Relaxed point defects in HfNb5S8 (Pm)

Each is one defect in a periodic cell, named by the atoms that it adds and removes. Nearby atoms may have rearranged, and its site needn't be the most stable one. Unless it was free, the lattice is the bulk crystal's, which may come from another functional.

One interstitial He atom (HeHf4Nb20S32), relaxed in r2SCAN with the lattice free:
57
Lattice="4.7226 3.4094 8.4062 4.9714 3.4077 -8.5495 -4.7233 10.2259 -8.4049" pbc="T T T"
Nb 1.466 11.932 -12.867
Nb -1.788 11.938 -11.691
S 0.197 10.227 -11.324
S 3.094 8.498 -11.003
S 3.091 11.953 -10.994
S 3.095 15.315 -11
Nb 0.876 8.31 -9.628
Nb 0.881 12.149 -9.625
S -1.575 8.515 -9.035
S -1.571 11.942 -9.033
He 4.915 6.816 -8.626
S 1.689 10.227 -8.131
S 1.824 6.823 -7.96
S 1.833 13.64 -7.962
Hf -0.646 6.821 -7.458
Hf -0.703 10.227 -7.443
S -2.889 10.229 -5.986
S 0.04 5.107 -5.646
S 3.771 5.119 -5.632
S 0.04 8.53 -5.647
S 3.782 8.52 -5.631
S 0.042 11.924 -5.643
S 3.77 11.935 -5.631
S 3.782 15.339 -5.63
Nb 2.015 3.4 -5.38
Nb 2.014 10.216 -5.377
Nb 2.019 6.83 -5.348
Nb 2.02 13.648 -5.346
Nb 6.191 5.115 -4.464
Nb 6.19 8.523 -4.461
Nb 6.189 11.932 -4.465
Nb -1.227 6.827 -4.078
Nb -1.214 10.219 -4.128
Nb 2.932 5.109 -3.286
Nb 2.934 8.528 -3.286
Nb 2.932 11.927 -3.284
S 1.179 3.409 -3.041
S 4.868 3.411 -3.045
S 1.178 6.819 -3.01
S 1.178 10.226 -3.035
S 4.867 10.228 -3.044
S 1.18 13.638 -3.009
S 4.921 6.818 -2.918
S 7.814 8.546 -2.587
Nb 5.6 4.901 -1.222
Nb 5.603 8.741 -1.22
S 3.149 5.105 -0.63
S 3.151 8.531 -0.627
S 6.412 6.82 0.274
Hf 4.084 3.412 0.948
Hf 4.019 6.816 0.962
S 1.878 3.413 2.437
S 1.834 6.819 2.419
S 1.869 10.231 2.433
S 4.765 5.122 2.759
Nb 3.499 3.419 4.332
Nb 3.509 6.811 4.277
